Relaxed surfaces of Mo2O3 (R-3c)

Miller indices refer to the conventional cell with roughly a = 5.3 Å, c = 14.5 Å. A slab's termination, or an adsorbate's site, needn't be the most stable one. Unless it was free, the lattice is the bulk crystal's, which may come from another functional.

A (0001) slab with H2O added as an adsorbate (H2Mo24O37), relaxed in r2SCAN+U with the first 18 atoms held:
63
Lattice="0 9.1677 0 -7.9395 4.5838 0 0 0 24.1446" pbc="T T F"
Mo -2.652 4.586 6.686
Mo -5.298 9.17 6.687
Mo -0.006 9.169 6.681
O -1.758 2.924 7.084
O -4.537 4.648 7.089
O -6.953 6.188 7.091
O -1.66 6.19 7.092
O -4.405 7.507 7.084
O -7.183 9.231 7.091
O -1.89 9.232 7.09
O -4.306 10.772 7.093
O -7.052 12.091 7.085
Mo -5.3 3.06 8.216
Mo -0.008 3.059 8.217
Mo -2.654 7.644 8.216
Mo -2.651 1.533 8.43
Mo -5.299 6.115 8.43
Mo -0.005 6.116 8.43
O -0.84 1.606 9.571
O -3.628 3.058 9.572
O -6.131 4.51 9.58
O -0.843 4.509 9.577
O -3.488 6.19 9.572
O -6.27 7.644 9.569
O -0.975 7.651 9.57
O -3.494 9.098 9.574
O -6.135 10.777 9.576
Mo -0.001 0.008 10.659
Mo -2.651 4.584 10.655
Mo -5.302 9.168 10.656
Mo -0.004 3.054 10.979
Mo -2.652 7.645 10.978
Mo -5.3 12.226 10.981
O -1.816 6.035 12.042
O -1.813 3.131 12.059
O -4.33 4.595 12.065
O -7.098 6.045 12.071
O -4.461 7.724 12.058
O -6.972 9.155 12.071
O -1.676 9.172 12.052
O -4.468 10.614 12.069
O -7.111 12.3 12.058
Mo -5.282 6.124 13.212
Mo -0.026 6.112 13.201
Mo -2.648 10.683 13.204
Mo -2.651 4.606 13.414
Mo -5.293 9.166 13.422
Mo -0.015 9.161 13.417
O -3.405 3 14.542
O -3.594 6.086 14.499
O -0.85 7.585 14.451
O -3.538 9.302 14.527
O -1.022 1.432 14.576
O -6.189 4.727 14.555
O -0.911 4.734 14.575
O -6.072 7.574 14.601
O -6.3 10.62 14.553
Mo -5.294 3.06 14.91
Mo -0.056 3.054 14.904
Mo -2.679 7.675 15.214
H -5.179 7.526 15.949
O -4.459 7.718 16.623
H -4.612 8.642 16.857
